Relaxed surfaces of ZnBe2H6 (Ibam)

Miller indices refer to the conventional cell with roughly a = 9.6 Å, b = 4.4 Å, c = 8.4 Å. A slab's termination, or an adsorbate's site, needn't be the most stable one. Unless it was free, the lattice is the bulk crystal's, which may come from another functional.

A (110) slab (12 Be, 36 H and 6 Zn atoms), relaxed in r2SCAN:
54
Lattice="6.5756 0 0 -1.4732 6.4084 0 0 0 24.4612" pbc="T T F"
H 1.378 2.612 7.005
H 5.863 0.831 7.077
H 3.138 4 7.308
H -0.959 4.633 7.705
H 1.93 0.116 7.829
Zn 0.797 1.299 7.784
Be 2.015 3.43 8.024
Be 5.311 0.919 8.438
H 4.187 1.77 8.37
Zn 4.155 4.692 8.433
H 1.228 4.493 8.526
Be 0.067 5.284 8.5
H 3.48 6.059 9.014
H -0.151 1.485 9.195
H 2.268 2.603 9.188
Be 3.682 2.477 9.514
H 4.299 3.739 9.791
H -0.367 5.556 9.84
H 3.781 1.666 10.678
H 0.3 3.523 10.848
H 1.69 5.405 10.873
Be 0.322 4.968 10.955
H 4.056 5.767 11.57
H 0.49 1.123 11.841
Be 3.811 2.099 12.05
Zn -0.021 2.636 12.199
H 2.706 2.989 12.211
H -0.288 5.374 12.187
Zn 2.537 5.849 12.199
Be -1.404 6.25 12.348
H 4.965 2.795 12.558
H 3.59 0.903 12.829
Be 2.174 3.493 13.443
H 2.294 4.925 13.525
H 0.771 3.148 13.551
H 4.757 6.125 13.72
H 1.559 0.685 14.607
H 2.901 2.954 14.558
Be -1.006 6.209 14.884
H 5.462 2.252 15.203
H -0.566 4.86 15.21
H 4.003 0.406 15.384
Be 2.54 3.316 15.898
H 1.509 4.27 15.873
H 6.241 0.135 16.028
Zn 2.52 0.758 15.966
Be 5.159 1.04 15.96
Be 0.296 4.798 16.374
Zn 5.068 3.134 16.614
H 3.661 3.974 16.569
H 2.135 2.17 16.693
H 0.6 6.021 17.09
H 4.95 1.558 17.321
H -0.358 3.994 17.393
